Relaxed structures: Rb2ZnGeSe4

In Rb2ZnGeSe4, one Se atom in 16 was replaced by P or S. All runs used one cell of 32 atoms, in which the atoms and the lattice relaxed.

P substituting for Se in Rb2ZnGeSe4 (I-42m), 1 in 16, spin-polarized, relaxed in HSE06:
32
Lattice="0.0335 8.348 6.6547 -0.0403 -8.3548 6.6632 8.348 0.0335 6.6547" pbc="T T T"
Zn 0.005 0.005 0.014
P 1.205 1.205 4.891
Se 2.897 -2.87 5.101
Zn 0.015 0.015 6.624
Ge 4.168 -4.146 6.661
Rb 4.22 0.024 6.669
Rb 0.024 4.22 6.669
Ge 4.187 4.187 6.656
Se 2.887 -5.428 8.204
Se 5.432 -2.882 8.228
Se 2.918 2.918 8.218
Se 1.265 -1.275 8.425
Se 7.067 1.299 8.442
Se 1.299 7.067 8.442
Rb -0.003 -4.159 9.975
Zn 4.152 -4.163 9.991
Ge -0.004 -0.004 9.982
Rb 4.161 0.011 9.987
Ge 8.318 0.003 10.014
Zn 4.199 4.199 9.98
Se 7.015 -1.299 11.534
Se 1.265 1.265 11.548
Se 7.113 7.113 11.536
Se 5.416 -5.443 11.763
Se 2.871 -2.898 11.763
Se 5.479 2.93 11.756
Rb 8.32 -4.138 13.306
Rb 4.177 0.005 13.306
Se 5.424 -2.891 14.869
Se 7.073 1.298 15.08
Rb 4.189 0.03 16.63
Rb 8.359 4.194 16.642

P substituting for Se in Rb2ZnGeSe4 (I-42m), 1 in 16, spin-polarized, relaxed in PBEsol:
32
Lattice="0.0549 8.1424 6.5748 -0.0568 -8.1442 6.5771 8.1424 0.0549 6.5748" pbc="T T T"
P 1.213 1.213 4.852
Se 2.779 -2.751 5.013
Zn 0.03 0.03 6.521
Ge 4.06 -4.027 6.583
Rb 4.09 0.041 6.583
Zn 8.141 0.053 6.589
Rb 0.041 4.09 6.583
Ge 4.099 4.099 6.578
Se 2.775 -5.313 8.132
Se 5.331 -2.756 8.152
Se 2.828 2.828 8.151
Se 1.267 -1.271 8.288
Se 6.859 1.324 8.312
Se 1.324 6.859 8.312
Rb 4.019 -8.093 9.851
Rb -0.006 -4.069 9.851
Zn 4.046 -4.041 9.871
Rb 4.064 0.025 9.863
Ge 8.121 0.034 9.903
Zn 4.114 4.114 9.86
Se 6.806 -1.281 11.418
Se 1.271 1.271 11.428
Se 6.918 6.918 11.421
Se 5.314 -5.328 11.594
Se 2.759 -2.773 11.594
Se 5.391 2.834 11.588
Rb 8.108 -4.016 13.142
Rb 4.072 0.021 13.142
Se 5.326 -2.762 14.713
Se 6.871 1.322 14.863
Ge 8.138 0.05 16.436
Rb 8.167 4.119 16.438

P substituting for Se in Rb2ZnGeSe4 (I-42m), 1 in 16, spin-polarized, relaxed in r2SCAN:
32
Lattice="0.0391 8.2842 6.6215 -0.0414 -8.2866 6.6245 8.2842 0.0391 6.6215" pbc="T T T"
Zn 0.003 0.003 0.014
P 1.208 1.208 4.876
Se 2.86 -2.833 5.06
Ge 4.136 -4.109 6.627
Zn 0.028 0.028 6.58
Rb 4.172 0.029 6.633
Rb 0.029 4.172 6.633
Ge 4.16 4.16 6.623
Se 2.853 -5.392 8.175
Se 5.404 -2.841 8.194
Se 2.889 2.889 8.192
Se 1.269 -1.272 8.364
Se 7.003 1.307 8.386
Se 1.307 7.003 8.386
Rb -0.002 -4.13 9.922
Zn 4.123 -4.123 9.938
Ge -0.002 -0.002 9.929
Rb 4.134 0.015 9.935
Zn 4.172 4.172 9.929
Ge 8.257 0.012 9.966
Se 6.952 -1.293 11.489
Se 1.271 1.271 11.497
Se 7.051 7.051 11.491
Se 5.389 -5.406 11.687
Se 2.84 -2.856 11.687
Se 5.452 2.899 11.682
Rb 8.257 -4.1 13.237
Rb 4.145 0.012 13.237
Se 5.398 -2.847 14.804
Se 7.012 1.308 14.986
Rb 4.154 0.037 16.543
Rb 8.3 4.173 16.556

S substituting for Se in Rb2ZnGeSe4 (I-42m), 1 in 16, relaxed in HSE06:
32
Lattice="0.0166 8.3421 6.6431 -0.0147 -8.3402 6.6408 8.3421 0.0166 6.6431" pbc="T T T"
Rb 4.13 0.051 3.332
Rb 0.051 4.13 3.332
S 1.181 1.181 4.847
Se 2.895 -2.882 5.091
Rb -0.007 -4.165 6.645
Ge 4.174 -4.151 6.642
Zn 0.01 0.01 6.604
Rb 4.139 0.027 6.638
Zn 8.338 0.013 6.65
Rb 0.027 4.139 6.638
Se 2.901 -5.425 8.195
Se 5.449 -2.876 8.193
Se 2.913 2.913 8.203
Se 1.275 -1.264 8.39
Se 7.079 1.292 8.429
Se 1.292 7.079 8.429
Zn 4.178 -4.148 9.963
Ge 0.001 0.001 9.952
Rb 4.171 0.013 9.963
Ge 8.34 0.015 9.994
Rb 0.013 4.171 9.963
Zn 4.19 4.19 9.968
Se 7.052 -1.274 11.517
Se 1.272 1.272 11.515
Se 7.085 7.085 11.511
Se 5.438 -5.432 11.734
Se 2.893 -2.887 11.734
Se 5.46 2.912 11.734
Ge 4.172 -4.154 13.29
Rb 4.177 0.01 13.288
Se 5.446 -2.879 14.842
Se 7.078 1.292 15.033

S substituting for Se in Rb2ZnGeSe4 (I-42m), 1 in 16, relaxed in PBEsol:
32
Lattice="0.0244 8.1437 6.5603 -0.0216 -8.1409 6.5567 8.1437 0.0244 6.5603" pbc="T T T"
Rb 4.033 0.05 3.291
Rb 0.05 4.033 3.291
S 1.183 1.183 4.81
Se 2.787 -2.772 5.002
Zn 0.009 0.009 6.522
Rb -0.005 -4.072 6.56
Rb 4.037 0.039 6.552
Zn 8.136 0.016 6.567
Rb 0.039 4.037 6.552
Se 2.798 -5.321 8.115
Se 5.356 -2.763 8.111
Se 2.819 2.819 8.13
Se 1.278 -1.272 8.261
Se 6.872 1.303 8.299
Se 1.303 6.872 8.299
Zn 4.08 -4.039 9.837
Rb 4.07 0.016 9.837
Rb 0.016 4.07 9.837
Zn 4.1 4.1 9.845
Ge 8.138 0.018 9.869
Se 6.846 -1.273 11.399
Se 1.273 1.273 11.395
Se 6.885 6.885 11.394
Se 5.345 -5.329 11.563
Se 2.79 -2.775 11.563
Se 5.372 2.811 11.562
Ge 4.075 -4.045 13.126
Rb 4.072 0.019 13.121
Ge 4.1 4.1 13.117
Se 5.355 -2.764 14.683
Se 6.872 1.302 14.821
Ge 8.141 0.022 16.388

S substituting for Se in Rb2ZnGeSe4 (I-42m), 1 in 16, relaxed in r2SCAN:
32
Lattice="0.017 8.2779 6.6075 -0.0153 -8.2762 6.6054 8.2779 0.017 6.6075" pbc="T T T"
Ge 0 0 3.334
Rb 4.102 0.047 3.314
Rb 0.047 4.102 3.314
S 1.187 1.187 4.833
Se 2.859 -2.849 5.05
Rb -0.006 -4.136 6.609
Ge 4.141 -4.119 6.606
Zn 0.012 0.012 6.571
Rb 4.105 0.028 6.6
Zn 8.273 0.013 6.615
Rb 0.028 4.105 6.6
Se 2.866 -5.395 8.163
Se 5.419 -2.842 8.159
Se 2.879 2.879 8.171
Se 1.277 -1.267 8.335
Se 7.012 1.295 8.372
Se 1.295 7.012 8.372
Zn 4.146 -4.115 9.909
Rb 4.14 0.012 9.909
Rb 0.012 4.14 9.909
Zn 4.158 4.158 9.914
Se 6.988 -1.273 11.47
Se 1.273 1.273 11.467
Se 7.018 7.018 11.463
Se 5.409 -5.401 11.658
Se 2.86 -2.852 11.658
Se 5.429 2.876 11.658
Ge 4.14 -4.121 13.219
Rb 4.142 0.011 13.216
Se 5.416 -2.845 14.777
Se 7.011 1.294 14.942
Ge 8.278 0.017 16.508
